Relaxed structures: amorphous Fe36Co24B20Ta20

A learned potential made each cell by melting and quenching, and DFT then relaxed it at 0 K.

A cell of the glass, with its volume free (20 B, 24 Co, 36 Fe and 20 Ta atoms), relaxed in r2SCAN:
100
Lattice="10.4699 0 0 0 10.4699 0 0 0 10.4699" pbc="T T T"
B 9.278 1.835 0.036
Ta 6.334 4.649 0.034
Fe 5.885 7.266 0.038
Co 7.353 0.576 0.114
Fe 2.288 3.744 0.447
Co 8.701 3.944 0.403
Co 8.203 6.283 0.633
Co 7.566 8.774 0.629
Co 3.664 7.705 0.716
Ta 10.056 8.021 1.204
Co 0.247 2.44 1.317
Fe 6.843 2.538 1.415
Fe 4.458 3.307 1.447
B 3.779 9.686 1.435
Fe 5.239 0.74 1.572
Ta 10.452 5.008 1.598
B 0.567 10.19 1.599
Fe 2.263 5.936 1.839
Co 9.103 0.338 1.862
Ta 2.467 1.233 1.874
B 6.912 7.009 1.936
Ta 4.717 6.038 2.222
Fe 5.437 8.65 2.231
Fe 8.856 2.975 2.535
Co 7.199 4.827 2.536
Ta 2.195 8.424 2.558
B 8.595 6.374 2.72
Fe 7.379 1.194 3.232
Co 2.802 3.638 3.152
Ta 7.908 8.827 3.251
Fe 0.096 1.16 3.534
Fe 4.761 2.106 3.531
B 1.445 5.084 3.483
Co 0.366 6.8 3.527
Co 3.637 10.27 3.46
B 6.668 3.182 3.6
Fe 10.42 9.215 3.713
B 9.051 4.863 3.763
Co 0.26 3.572 3.92
Co 6.523 6.806 3.892
Co 5.042 4.404 4.065
B 1.713 10.243 4.136
Fe 5.937 10.197 4.097
Fe 3.081 6.021 4.243
Fe 2.335 1.726 4.724
Co 8.437 2.877 4.72
Ta 4.493 8.109 4.681
Fe 8.887 6.691 4.8
B 4.396 0.782 5.054
Co 1.855 8.096 5.128
B 9.152 8.854 5.299
Fe 6.135 2.152 5.51
Ta 7.12 4.867 5.534
Co 1.136 5.553 5.473
Ta 8.232 0.438 5.564
B 1.349 3.428 5.585
Fe 3.365 3.854 5.906
Fe 4.971 6.043 5.869
Fe 2.883 10.062 5.92
Co 0.442 10.22 5.945
Fe 10.234 2.132 5.957
Ta 7.143 8.07 6.142
Fe 9.67 4.529 6.17
Fe 10.353 7.535 6.343
Fe 5.418 10.03 6.343
Fe 4.154 1.742 6.827
B 8.534 6.284 6.965
Fe 8.064 2.813 7.081
B 1.325 4.239 7.133
B 4.837 8.078 7.053
Ta 2.955 6.257 7.168
Ta 1.727 1.692 7.436
Fe 9.113 9.418 7.516
Fe 1.761 8.622 7.62
Ta 5.507 3.562 7.907
Co 0.176 5.879 7.923
Ta 6.603 0.801 8.082
Ta 5.986 6.263 8.07
Fe 9.558 1.197 8.199
Ta 3.864 10.051 8.249
B 0.57 10.157 8.395
Fe 2.806 3.782 8.535
Fe 8.235 4.838 8.456
Co 6.289 8.765 8.493
Co 8.261 7.291 8.84
Co 3.904 7.742 8.919
Fe 10.407 8.123 9.05
Ta 0.024 3.634 9.146
B 8.001 9.513 9.224
Fe 7.677 2.597 9.39
Fe 1.109 1.387 9.911
B 4.322 3.439 9.886
B 9.786 5.938 9.894
Ta 1.673 6.415 9.917
Co 3.659 1.545 9.951
Fe 4.016 5.479 9.972
B 5.656 2.277 10.086
Fe 9.737 10.179 10.13
Ta 1.974 9.452 10.301
Co 5.101 9.627 10.375

A cell of the glass, with its volume free (20 B, 24 Co, 36 Fe and 20 Ta atoms), relaxed in r2SCAN:
100
Lattice="10.4566 0 0 0 10.4566 0 0 0 10.4566" pbc="T T T"
Fe 6.084 9.223 0.195
Co 1.957 0.794 0.309
Fe 4.461 4.834 0.287
Fe 2.055 5.322 0.325
Co 4.076 10.377 0.299
Fe 4.059 2.379 0.375
Ta 7.219 4.086 0.719
Fe 4.088 7.508 0.662
Fe 10.385 3.988 0.766
Co 0.148 6.629 0.751
Ta 7.895 7.327 0.811
B 10.324 0.652 0.953
Fe 8.763 2.094 1.02
B 0.684 2.155 1.086
Fe 10.388 9.07 1.428
B 9.151 5.451 1.534
Co 2.582 9.28 1.631
Ta 6.375 1.275 1.786
B 5.861 8.006 1.775
Co 2.299 3.218 1.85
Fe 5.792 5.882 1.997
Co 7.541 9.481 2.167
Fe 4.931 3.44 2.275
Fe 3.319 5.434 2.436
Fe 1.664 7.326 2.477
Fe 4.947 9.699 2.594
Fe 1.143 0.638 2.733
Co 3.52 1.263 2.693
B 8.112 2.816 2.759
Fe 10.29 2.6 2.874
Co 9.378 7.234 2.886
Ta 0.655 5.01 3
Fe 4.186 7.502 3.071
Fe 8.02 5.224 3.285
Fe 8.622 0.698 3.479
Co 6.64 7.672 3.556
B 1.66 2.549 3.796
Fe 6.543 3.416 3.926
B 8.323 8.861 3.859
Co 2.625 9.365 3.89
Ta 0.1 9.117 4.23
Fe 5.302 1.4 4.295
Ta 3.557 3.726 4.355
Fe 6.642 9.905 4.524
Co 9.018 3.179 4.586
B 9.493 5.106 4.914
Ta 5.625 5.821 4.904
Fe 2.808 6.332 4.878
Co 0.488 6.566 5.013
Fe 0.024 1.342 5.216
Ta 2.89 1.2 5.281
Ta 8.375 7.122 5.396
B 1.865 8.133 5.38
Ta 4.385 8.755 5.385
Ta 1.013 3.874 5.748
Co 8.612 9.75 5.809
Fe 7.606 4.451 5.862
Ta 7.499 1.636 6.016
Fe 1.461 9.994 6.195
Fe 5.216 3.075 6.446
Co 5.162 0.37 6.511
B 3.046 3.026 6.72
Fe 3.597 4.973 6.745
Fe 6.577 8.346 6.845
Fe 9.622 5.462 7.011
B 6.87 6.186 6.954
Co 4.793 6.834 7.059
Ta 0.152 8.063 7.1
B 3.303 10.036 7.063
Co 9.442 2.872 7.196
B 5.753 4.898 7.245
Co 2.733 8.075 7.246
Co 1.552 5.969 7.318
Co 1.388 1.994 7.437
Ta 9.845 0.379 7.705
B 6.003 1.668 7.838
B 8.485 8.925 7.761
Co 7.099 10.362 8.005
Fe 7.657 4.405 8.247
Fe 8.328 6.963 8.172
Ta 3.676 1.425 8.399
Ta 4.653 8.992 8.617
Co 1.837 10.13 8.556
Ta 0.597 4.19 8.711
Fe 3.105 3.885 8.756
B 0.017 6.511 8.838
Fe 7.869 2.034 8.852
Fe 5.524 3.489 8.942
Co 3.439 6.362 9.006
B 7.318 8.491 9.114
Ta 6.067 6.391 9.25
Fe 9.662 8.279 9.549
Fe 10.415 1.827 9.625
B 9.022 3.415 9.723
Co 5.905 1.119 9.807
Ta 1.767 8.043 9.846
Co 9.025 5.486 9.864
B 0.299 10.118 9.945
B 1.78 2.914 10.286
Ta 8.398 10.301 10.317

A cell of the glass, with its volume free (20 B, 24 Co, 36 Fe and 20 Ta atoms), relaxed in r2SCAN:
100
Lattice="10.4558 0 0 0 10.4558 0 0 0 10.4558" pbc="T T T"
Co 4.209 2.742 0.093
Fe 3.781 5.476 0.054
B 5.225 7.211 0.095
Ta 0.469 5.087 0.244
Fe 0.983 0.779 0.271
B 7.992 2.095 0.471
Co 3.878 8.658 0.532
B 8.993 6.571 0.841
B 2.116 9.686 0.752
Ta 10.211 8.834 0.883
Co 6.202 8.706 1.056
Fe 6.674 6.27 1.25
B 2.29 6.19 1.456
B 8.052 7.946 1.499
Ta 7.927 10.415 1.601
Co 4.971 0.342 1.696
Fe 2.353 4.187 1.747
Ta 8.174 4.257 1.709
Ta 2.781 1.666 1.788
Fe 6.406 2.168 1.826
Ta 10.222 2.095 1.853
Fe 4.278 6.716 2.139
Ta 4.987 4.273 2.192
Co 0.365 6.579 2.162
Fe 2.118 8.073 2.178
B 3.289 9.739 2.271
Co 1.277 10.252 2.624
Co 8.764 6.501 2.972
Co 10.252 4.359 3.089
Fe 5.097 8.743 3.12
B 4.842 1.957 3.158
B 1.426 3.109 3.244
Fe 8.143 2.255 3.38
Co 9.49 0.054 3.496
Fe 7.646 8.503 3.475
Co 6.544 6.107 3.684
Ta 2.121 5.904 3.868
Fe 3.605 0.468 4.043
Ta 6.468 0.426 4.053
Fe 6.131 3.419 4.207
Ta 0.227 8.35 4.221
Fe 2.998 8.672 4.244
Fe 1.303 1.255 4.432
Ta 3.39 3.303 4.372
B 10.265 5.954 4.382
Ta 8.331 4.486 4.798
Fe 4.574 5.831 4.798
Fe 9.406 1.656 5.247
Ta 0.627 3.745 5.382
Fe 8.369 9.654 5.426
Co 4.981 1.634 5.509
Fe 8.605 7.1 5.461
Ta 5.868 8.212 5.532
B 10.454 10.364 5.589
Fe 7.191 2.239 6.122
Fe 2.891 7.306 6.074
Co 1.852 9.665 6.211
Co 0.652 6.357 6.279
Co 5.151 3.931 6.426
Co 2.789 4.862 6.353
Fe 6.629 6.038 6.406
Fe 4.204 10.016 6.364
Fe 2.873 2.352 6.666
Fe 10.086 8.686 6.82
Fe 6.596 0.033 6.92
Co 0.832 1.367 6.958
Fe 9.24 5.191 7.046
Fe 9.319 2.817 7.304
Co 4.522 6.409 7.391
B 1.432 7.913 7.405
Co 9.1 0.315 7.464
Fe 7.735 8.349 7.554
Fe 7.163 4.158 7.749
B 2.966 0.335 7.834
Ta 5.002 1.719 8.134
B 7.864 6.36 8.073
Ta 1.032 4.04 8.201
Co 3.136 8.673 8.217
Fe 3.859 4.124 8.424
Co 2.282 6.277 8.376
Co 7.557 1.834 8.578
Ta 10.129 7.035 8.782
Ta 5.487 9.012 8.848
Ta 0.995 9.868 8.776
B 0.166 1.765 8.905
B 7.639 10.068 8.904
Fe 2.345 1.94 9.02
B 9.208 9.192 8.965
Fe 6.079 6.114 9.055
B 4.012 7.198 9.286
Fe 8.396 5.314 9.741
Fe 9.275 3.16 9.768
Co 3.611 0.256 9.931
Fe 7.83 7.841 9.885
Co 9.141 0.593 9.963
Co 6.318 0.625 10.143
B 2.486 3.721 10.134
Ta 6.351 3.667 10.077
B 0.942 2.8 10.32
Fe 1.904 7.529 10.3

A cell of the glass, with its volume free (20 B, 24 Co, 36 Fe and 20 Ta atoms), relaxed in r2SCAN:
100
Lattice="10.4838 0 0 0 10.4838 0 0 0 10.4838" pbc="T T T"
Fe 0.303 8.18 0.05
Fe 0.096 0.29 0.295
Co 7.077 7.868 0.285
Co 3.937 0.602 0.417
B 9.33 3.884 0.527
Co 0.187 5.613 0.596
Co 9.084 1.917 0.654
B 2.052 0.01 0.76
B 7.109 1.486 0.791
B 9.004 6.955 0.986
Fe 6.534 5.871 1.331
Co 9.009 8.991 1.329
Ta 5.104 2.642 1.355
Co 0.483 3.163 1.431
Co 7.501 3.615 1.361
B 8.211 0.361 1.541
Fe 4.294 5.156 1.711
Ta 2.374 6.701 1.665
Ta 6.025 10.089 1.734
Co 4.851 7.744 1.765
Fe 1.048 9.227 2.149
Fe 3.426 9.543 2.143
Co 2.108 1.297 2.272
Fe 2.573 3.569 2.302
Fe 8.956 5.25 2.292
B 0.716 4.944 2.458
Ta 10.106 0.816 2.879
Co 7.238 1.799 2.91
Fe 10.403 7.06 2.926
Ta 7.465 7.598 2.877
Fe 6.688 4.471 3.326
B 9.631 8.998 3.26
Co 4.442 1.237 3.388
Fe 7.901 10.016 3.444
Fe 4.534 3.796 3.708
Fe 8.834 3.387 3.801
Fe 2.461 7.92 3.851
Co 0.696 2.945 4.019
B 10.262 5.076 4.004
Ta 4.999 6.405 3.95
B 6.167 0.484 4.09
Ta 2.193 5.236 4.249
Fe 2.483 10.424 4.2
Ta 4.882 9.043 4.597
Fe 0.499 9.241 4.841
Co 8.732 8.269 4.88
B 0.797 0.973 5.049
Fe 9.249 1.459 5.129
Ta 2.845 2.429 5.213
Ta 6.268 2.549 5.23
Ta 8.073 5.758 5.179
B 5.93 4.833 5.328
Co 0.438 6.745 5.319
B 6.776 7.858 5.3
B 2.484 8.81 5.683
Ta 7.477 10.356 5.931
Fe 4.575 0.615 6.034
Fe 4.077 4.462 5.998
Co 3.038 6.934 5.978
Ta 10.288 4.268 6.175
B 9.832 8.153 6.367
Fe 2.095 0.118 6.549
Co 0.609 2.029 6.786
Ta 5.413 6.687 6.843
Fe 10.04 10.216 6.814
Fe 8.379 2.574 6.988
B 4.623 2.635 7.052
B 9.725 6.571 7.052
Fe 7.886 7.77 7.128
Fe 2.014 4.944 7.164
Co 6.349 4.016 7.306
Fe 5.873 9.263 7.33
Fe 3.609 8.815 7.469
Ta 1.062 8.09 7.728
Fe 6.234 1.29 7.802
Fe 8.475 5.076 7.848
Fe 2.594 2.566 7.967
Fe 4.336 4.689 8.262
Co 3.967 0.489 8.44
Co 3.03 6.624 8.471
Fe 9.493 1.163 8.572
Co 0.286 5.796 8.683
Fe 1.484 0.172 8.823
B 6.663 8.063 8.81
Co 6.688 6.042 8.898
B 10.069 9.566 9.008
Ta 0.095 3.32 9.149
Co 4.658 2.561 9.221
Fe 8.939 7.552 9.205
Ta 7.458 2.892 9.426
Co 5.355 9.406 9.684
Ta 7.846 10.152 9.695
B 1.63 6.72 9.918
Fe 4.834 6.93 9.944
B 5.865 1.021 10.097
Ta 2.938 8.713 10.099
Fe 5.616 4.512 10.226
Ta 2.661 4.568 10.169
Co 8.393 5.39 10.249
Fe 2.177 2.039 10.413
